Relaxed structures from a DFT study of the reaction CH3* + H* → CH4(g) (recombinative desorption) at two neighbouring top atoms (Ga-CH3 and Ga-H) on otherwise H-covered GaN(0001), strained by +1.5% in its plane

They can include metastable forms and reference structures, such as a clean host or a free molecule. Learned potentials proposed many of the starting structures, and made any amorphous part.

A slab (B3CF9Ga48H20N48), relaxed in r2SCAN+rVV10 with the first 45 atoms held:
129
Lattice="11.1702 0 0 -5.5851 9.6737 0 0 0 27.5" pbc="T T F"
F 3.146 1.156 6
F 8.596 2.146 6
F -0.572 3.147 6
F -2.439 4.38 6
F 3.011 5.371 6
F 5.013 6.372 6
F 3.146 7.605 6
F -2.574 8.595 6
F -0.572 9.596 6
B 3.723 0 6.457
B -1.862 3.225 6.457
B 3.723 6.449 6.457
H 9.309 0 6.987
H 0.931 1.612 6.987
H 6.516 1.612 6.987
H 3.723 3.225 6.987
H 0.931 4.837 6.987
H 6.516 4.837 6.987
H -1.862 6.449 6.987
H -4.654 8.061 6.987
H 0.931 8.061 6.987
N 3.723 0 7.997
N 9.309 0 7.997
N 0.931 1.612 7.997
N 6.516 1.612 7.997
N -1.862 3.225 7.997
N 3.723 3.225 7.997
N 0.931 4.837 7.997
N 6.516 4.837 7.997
N -1.862 6.449 7.997
N 3.723 6.449 7.997
N -4.654 8.061 7.997
N 0.931 8.061 7.997
Ga 1.862 0 8.628
Ga 7.447 0 8.628
Ga -0.931 1.612 8.628
Ga 4.654 1.612 8.628
Ga 1.862 3.225 8.628
Ga 7.447 3.225 8.628
Ga -0.931 4.837 8.628
Ga 4.654 4.837 8.628
Ga -3.723 6.449 8.628
Ga 1.862 6.449 8.628
Ga -0.931 8.061 8.628
Ga 4.654 8.061 8.628
N 1.857 0 10.574
N 7.446 0 10.56
N -0.928 1.608 10.574
N 4.656 1.617 10.574
N 1.862 3.225 10.561
N 7.441 3.224 10.574
N -0.928 4.841 10.574
N 4.656 4.832 10.574
N -3.724 6.449 10.56
N 1.857 6.448 10.574
N -0.928 8.058 10.574
N 4.656 8.065 10.574
Ga 3.724 0.001 11.201
Ga 9.308 0 11.201
Ga 0.932 1.613 11.203
Ga 6.515 1.611 11.203
Ga -1.862 3.225 11.198
Ga 3.723 3.225 11.205
Ga 0.932 4.836 11.203
Ga 6.516 4.838 11.202
Ga -1.862 6.45 11.201
Ga 3.724 6.449 11.2
Ga -4.654 8.061 11.202
Ga 0.931 8.061 11.202
N 9.303 -0.001 13.137
N 0.934 1.617 13.14
N 6.517 1.607 13.139
N 3.718 3.225 13.143
N 0.934 4.832 13.14
N 6.518 4.842 13.139
N -1.867 6.45 13.137
N -4.652 8.058 13.138
N 0.933 8.065 13.138
N 3.724 0.001 13.166
N -1.862 3.225 13.163
N 3.724 6.449 13.165
Ga 1.834 0 13.765
Ga -0.917 1.587 13.761
Ga 4.668 1.638 13.771
Ga 1.862 3.224 13.819
Ga 7.418 3.224 13.762
Ga 4.669 4.811 13.769
Ga -0.917 4.862 13.761
Ga 1.833 6.448 13.765
Ga -3.723 6.45 13.81
Ga -0.917 8.037 13.764
Ga 4.669 8.086 13.763
Ga 1.862 9.672 13.809
N 1.846 0.001 15.724
N 4.665 1.626 15.73
N 10.243 1.597 15.718
N 1.86 3.224 15.731
N 7.429 3.225 15.72
N 4.666 4.824 15.728
N -0.926 4.852 15.718
N 1.846 6.447 15.724
N -3.722 6.452 15.719
N -0.922 8.046 15.722
N 4.663 8.077 15.722
N 1.863 9.67 15.719
Ga 3.725 0 15.981
Ga 9.307 3.225 15.975
Ga 3.725 6.449 15.979
Ga 9.282 -0.001 16.458
Ga 0.937 1.634 16.456
Ga 6.533 1.587 16.455
Ga 3.699 3.226 16.49
Ga 0.938 4.815 16.457
Ga 6.533 4.862 16.455
Ga -1.888 6.449 16.458
Ga -4.641 8.04 16.459
Ga 0.944 8.083 16.459
H 9.317 -0.001 18.005
H 0.89 1.589 18.003
H 6.546 1.606 18.003
H 6.542 4.841 18.003
H 0.893 4.857 18.004
H -1.853 6.45 18.005
H -4.658 8.067 18.006
H 0.927 8.055 18.007
C 3.738 3.239 18.447
H 4.761 3.188 18.817
H 3.276 4.15 18.834
H 3.177 2.395 18.852

A slab (B3F9Ga48H16N48), relaxed in r2SCAN+rVV10 with the first 45 atoms held:
124
Lattice="11.1702 0 0 -5.5851 9.6737 0 0 0 27.5" pbc="T T F"
F 3.146 1.156 6
F 8.596 2.146 6
F -0.572 3.147 6
F -2.439 4.38 6
F 3.011 5.371 6
F 5.013 6.372 6
F 3.146 7.605 6
F -2.574 8.595 6
F -0.572 9.596 6
B 3.723 0 6.457
B -1.862 3.225 6.457
B 3.723 6.449 6.457
H 9.309 0 6.987
H 0.931 1.612 6.987
H 6.516 1.612 6.987
H 3.723 3.225 6.987
H 0.931 4.837 6.987
H 6.516 4.837 6.987
H -1.862 6.449 6.987
H -4.654 8.061 6.987
H 0.931 8.061 6.987
N 3.723 0 7.997
N 9.309 0 7.997
N 0.931 1.612 7.997
N 6.516 1.612 7.997
N -1.862 3.225 7.997
N 3.723 3.225 7.997
N 0.931 4.837 7.997
N 6.516 4.837 7.997
N -1.862 6.449 7.997
N 3.723 6.449 7.997
N -4.654 8.061 7.997
N 0.931 8.061 7.997
Ga 1.862 0 8.628
Ga 7.447 0 8.628
Ga -0.931 1.612 8.628
Ga 4.654 1.612 8.628
Ga 1.862 3.225 8.628
Ga 7.447 3.225 8.628
Ga -0.931 4.837 8.628
Ga 4.654 4.837 8.628
Ga -3.723 6.449 8.628
Ga 1.862 6.449 8.628
Ga -0.931 8.061 8.628
Ga 4.654 8.061 8.628
N 7.448 0.001 10.56
N -0.929 1.608 10.572
N 4.657 1.617 10.578
N 1.862 3.224 10.566
N 7.445 3.224 10.574
N -0.932 4.841 10.571
N 4.657 4.832 10.58
N -3.722 6.449 10.559
N 1.856 6.452 10.573
N -0.928 8.056 10.572
N 4.656 8.066 10.572
N -3.73 9.673 10.572
Ga 9.309 0.002 11.206
Ga 0.926 1.607 11.207
Ga 6.522 1.612 11.2
Ga -1.857 3.222 11.206
Ga 3.721 3.223 11.207
Ga 0.925 4.841 11.196
Ga 6.523 4.837 11.199
Ga -1.862 6.449 11.205
Ga 3.722 6.454 11.194
Ga -4.654 8.06 11.204
Ga 0.93 8.065 11.204
Ga -1.866 9.669 11.196
N 0.926 1.61 13.142
N 6.531 1.608 13.14
N 0.918 4.844 13.129
N 6.528 4.841 13.139
N -1.867 6.454 13.142
N 0.934 8.069 13.139
N 6.516 8.054 13.134
N 3.72 9.671 13.139
N -1.858 3.224 13.167
N 3.721 3.221 13.166
N 3.721 6.451 13.163
N -1.862 9.668 13.158
Ga 4.684 1.6 13.722
Ga 4.684 4.839 13.724
Ga 10.254 1.58 13.813
Ga 1.81 3.226 13.792
Ga 7.432 3.225 13.775
Ga -0.928 4.862 13.773
Ga -3.72 6.458 13.818
Ga 1.826 6.451 13.764
Ga -0.915 8.038 13.774
Ga 4.673 8.093 13.765
Ga -3.76 9.671 13.798
Ga 1.872 9.67 13.819
N 7.436 0.004 15.728
N 4.667 1.611 15.731
N 7.434 3.231 15.732
N 1.85 3.282 15.713
N 4.677 4.836 15.738
N -0.921 4.852 15.731
N 7.45 6.431 15.727
N 1.843 6.47 15.719
N -0.91 8.048 15.731
N 4.665 8.071 15.718
N -3.735 9.627 15.728
N 10.223 1.583 15.751
Ga -1.841 3.209 16.009
Ga 3.683 3.22 16.006
Ga 3.711 6.472 15.979
Ga -1.891 9.649 16.012
Ga 9.29 0.006 16.472
Ga 6.561 1.596 16.467
Ga 0.939 4.842 16.471
Ga 6.564 4.856 16.475
Ga -1.882 6.45 16.464
Ga -4.636 8.036 16.467
Ga 0.945 8.094 16.47
Ga 0.97 1.611 16.866
H 6.477 1.639 18.013
H 6.483 4.81 18.021
H 0.95 4.924 18.015
H -1.856 6.455 18.012
H 6.477 7.984 18.013
H 0.93 8.057 18.017
H 3.679 9.593 18.017

A slab (B3F9Ga48H16N48), relaxed in r2SCAN+rVV10 with the first 45 atoms held:
124
Lattice="11.1702 0 0 -5.5851 9.6737 0 0 0 27.5" pbc="T T F"
F 3.146 1.156 6
F 8.596 2.146 6
F -0.572 3.147 6
F -2.439 4.38 6
F 3.011 5.371 6
F 5.013 6.372 6
F 3.146 7.605 6
F -2.574 8.595 6
F -0.572 9.596 6
B 3.723 0 6.457
B -1.862 3.225 6.457
B 3.723 6.449 6.457
H 9.309 0 6.987
H 0.931 1.612 6.987
H 6.516 1.612 6.987
H 3.723 3.225 6.987
H 0.931 4.837 6.987
H 6.516 4.837 6.987
H -1.862 6.449 6.987
H -4.654 8.061 6.987
H 0.931 8.061 6.987
N 3.723 0 7.997
N 9.309 0 7.997
N 0.931 1.612 7.997
N 6.516 1.612 7.997
N -1.862 3.225 7.997
N 3.723 3.225 7.997
N 0.931 4.837 7.997
N 6.516 4.837 7.997
N -1.862 6.449 7.997
N 3.723 6.449 7.997
N -4.654 8.061 7.997
N 0.931 8.061 7.997
Ga 1.862 0 8.628
Ga 7.447 0 8.628
Ga -0.931 1.612 8.628
Ga 4.654 1.612 8.628
Ga 1.862 3.225 8.628
Ga 7.447 3.225 8.628
Ga -0.931 4.837 8.628
Ga 4.654 4.837 8.628
Ga -3.723 6.449 8.628
Ga 1.862 6.449 8.628
Ga -0.931 8.061 8.628
Ga 4.654 8.061 8.628
N 7.451 0.001 10.562
N 4.66 1.615 10.573
N 10.24 1.607 10.574
N 1.861 3.227 10.561
N 7.444 3.226 10.578
N -0.938 4.841 10.571
N 4.659 4.834 10.574
N 7.444 6.446 10.562
N 1.862 6.457 10.571
N -0.927 8.055 10.573
N 4.654 8.065 10.578
N -3.729 9.67 10.573
Ga 9.311 0.001 11.214
Ga 0.928 1.608 11.196
Ga 6.521 1.612 11.204
Ga -1.86 3.221 11.207
Ga 3.728 3.225 11.196
Ga 6.514 4.835 11.214
Ga 0.923 4.85 11.182
Ga 3.726 6.446 11.207
Ga -1.867 6.451 11.205
Ga 0.932 8.066 11.205
Ga 6.513 8.057 11.204
Ga -1.86 9.671 11.195
N 0.936 1.611 13.132
N 6.527 1.609 13.14
N 3.721 3.22 13.133
N 0.915 4.864 13.106
N -1.876 6.454 13.143
N 0.934 8.076 13.143
N 6.514 8.05 13.14
N 9.314 0.003 13.158
N -1.853 3.216 13.179
N 6.511 4.834 13.158
N 3.726 6.437 13.179
N -1.859 9.67 13.157
Ga 1.844 3.253 13.736
Ga 7.453 0.004 13.822
Ga -0.896 1.585 13.798
Ga 4.672 1.627 13.754
Ga 7.426 3.22 13.777
Ga 4.661 4.794 13.796
Ga -0.923 4.867 13.761
Ga 7.44 6.446 13.822
Ga 1.831 6.457 13.761
Ga -0.918 8.039 13.772
Ga 4.669 8.078 13.777
Ga -3.745 9.666 13.755
N 1.816 3.303 15.631
N 7.465 0.007 15.735
N 4.679 1.605 15.715
N 7.449 3.218 15.736
N -0.937 4.864 15.718
N 7.432 6.437 15.735
N 1.842 6.469 15.717
N -0.919 8.041 15.732
N 4.659 8.056 15.735
N -3.73 9.648 15.714
N -0.867 1.596 15.794
N 4.637 4.773 15.793
Ga -1.838 3.22 16
Ga 3.716 6.428 15.999
Ga -1.857 9.664 16.018
Ga 3.598 3.122 16.444
Ga 0.922 4.853 16.439
Ga 6.543 1.591 16.467
Ga 1.085 1.669 16.463
Ga 6.53 4.838 16.484
Ga -1.897 6.449 16.465
Ga 6.521 8.028 16.467
Ga 0.949 8.093 16.466
Ga 3.716 9.663 16.484
H 6.504 1.626 18.015
H 6.539 4.811 18.033
H 0.907 4.881 17.986
H -1.863 6.448 18.013
H -4.661 8.075 18.014
H 0.933 8.062 18.013
H 3.732 9.639 18.033

A slab (B3F9Ga48H16N48), relaxed in r2SCAN+rVV10 with the first 45 atoms held:
124
Lattice="11.1702 0 0 -5.5851 9.6737 0 0 0 27.5" pbc="T T F"
F 3.146 1.156 6
F 8.596 2.146 6
F -0.572 3.147 6
F -2.439 4.38 6
F 3.011 5.371 6
F 5.013 6.372 6
F 3.146 7.605 6
F -2.574 8.595 6
F -0.572 9.596 6
B 3.723 0 6.457
B -1.862 3.225 6.457
B 3.723 6.449 6.457
H 9.309 0 6.987
H 0.931 1.612 6.987
H 6.516 1.612 6.987
H 3.723 3.225 6.987
H 0.931 4.837 6.987
H 6.516 4.837 6.987
H -1.862 6.449 6.987
H -4.654 8.061 6.987
H 0.931 8.061 6.987
N 3.723 0 7.997
N 9.309 0 7.997
N 0.931 1.612 7.997
N 6.516 1.612 7.997
N -1.862 3.225 7.997
N 3.723 3.225 7.997
N 0.931 4.837 7.997
N 6.516 4.837 7.997
N -1.862 6.449 7.997
N 3.723 6.449 7.997
N -4.654 8.061 7.997
N 0.931 8.061 7.997
Ga 1.862 0 8.628
Ga 7.447 0 8.628
Ga -0.931 1.612 8.628
Ga 4.654 1.612 8.628
Ga 1.862 3.225 8.628
Ga 7.447 3.225 8.628
Ga -0.931 4.837 8.628
Ga 4.654 4.837 8.628
Ga -3.723 6.449 8.628
Ga 1.862 6.449 8.628
Ga -0.931 8.061 8.628
Ga 4.654 8.061 8.628
N 7.448 0 10.56
N -0.929 1.608 10.574
N 4.657 1.616 10.574
N 1.862 3.225 10.561
N 7.443 3.225 10.574
N -0.931 4.841 10.573
N 4.657 4.833 10.574
N -3.724 6.448 10.56
N 1.858 6.451 10.573
N -0.928 8.057 10.573
N 4.656 8.065 10.574
N -3.729 9.673 10.574
Ga 3.724 -0.001 11.198
Ga 9.308 0 11.205
Ga 0.93 1.612 11.203
Ga 6.518 1.612 11.203
Ga -1.861 3.224 11.202
Ga 3.724 3.225 11.203
Ga 0.929 4.84 11.197
Ga 6.517 4.837 11.205
Ga -1.863 6.45 11.204
Ga 3.724 6.449 11.202
Ga 0.931 8.063 11.204
Ga 6.515 8.059 11.203
N 9.305 -0.001 13.143
N 0.934 1.615 13.141
N 6.522 1.608 13.14
N 3.72 3.223 13.141
N 0.928 4.841 13.131
N 6.518 4.839 13.143
N -1.869 6.451 13.141
N 0.933 8.069 13.141
N 6.516 8.054 13.139
N -1.859 3.224 13.168
N 3.723 6.446 13.168
N -1.861 9.673 13.162
Ga 7.448 0.001 13.816
Ga -0.915 1.586 13.772
Ga 4.671 1.633 13.762
Ga 1.857 3.233 13.794
Ga 7.421 3.224 13.769
Ga 4.669 4.81 13.773
Ga -0.918 4.864 13.765
Ga 7.445 6.448 13.816
Ga 1.832 6.452 13.765
Ga -0.917 8.037 13.768
Ga 4.668 8.084 13.769
Ga -3.749 9.669 13.762
N 7.451 0 15.727
N 4.674 1.613 15.724
N 10.247 1.594 15.741
N 7.434 3.224 15.727
N 1.845 3.252 15.707
N 4.666 4.821 15.741
N -0.927 4.856 15.723
N 7.445 6.446 15.727
N 1.843 6.456 15.723
N -0.92 8.043 15.727
N 4.661 8.072 15.727
N -3.734 9.657 15.725
Ga -1.857 3.226 15.988
Ga 3.72 6.446 15.988
Ga -1.859 9.668 15.995
Ga 0.971 1.638 16.469
Ga 6.538 1.59 16.465
Ga 3.68 3.203 16.468
Ga 0.934 4.831 16.463
Ga 6.534 4.855 16.47
Ga -1.89 6.45 16.464
Ga 6.524 8.031 16.465
Ga 0.944 8.086 16.464
Ga 3.699 9.667 16.47
H 6.526 1.62 18.013
H 6.53 4.825 18.018
H 0.908 4.877 18.009
H -1.856 6.45 18.011
H 0.927 8.057 18.011
H 6.504 8.056 18.013
H 3.726 9.656 18.018
